Relaxed crystal structures

LaGeSb (Cmcm), relaxed in r2SCAN+rVV10:
{"group": "Cmcm", "cell": {"a": 4.423, "b": 17.733, "c": 4.132}, "sites": [["La", "4c", 0, 0.1018, 0.25], ["Ge", "4c", 0, 0.4564, 0.25], ["Sb", "4c", 0, 0.748, 0.25]]}

GaGe2Sb (R3m), relaxed in r2SCAN+rVV10:
{"group": "R3m", "cell": {"a": 4.159, "c": 20.484}, "sites": [["Ga", "3a", 0, 0, 0], ["Ge", "3a", 0, 0, 0.1196], ["Ge", "3a", 0, 0, 0.4902], ["Sb", "3a", 0, 0, 0.6192]]}

PdGeSb (P213), relaxed in r2SCAN+rVV10:
{"group": "P2_13", "cell": {"a": 6.267}, "sites": [["Pd", "4a", 0.9864, 0.9864, 0.9864], ["Ge", "4a", 0.3798, 0.3798, 0.3798], ["Sb", "4a", 0.6264, 0.6264, 0.6264]]}
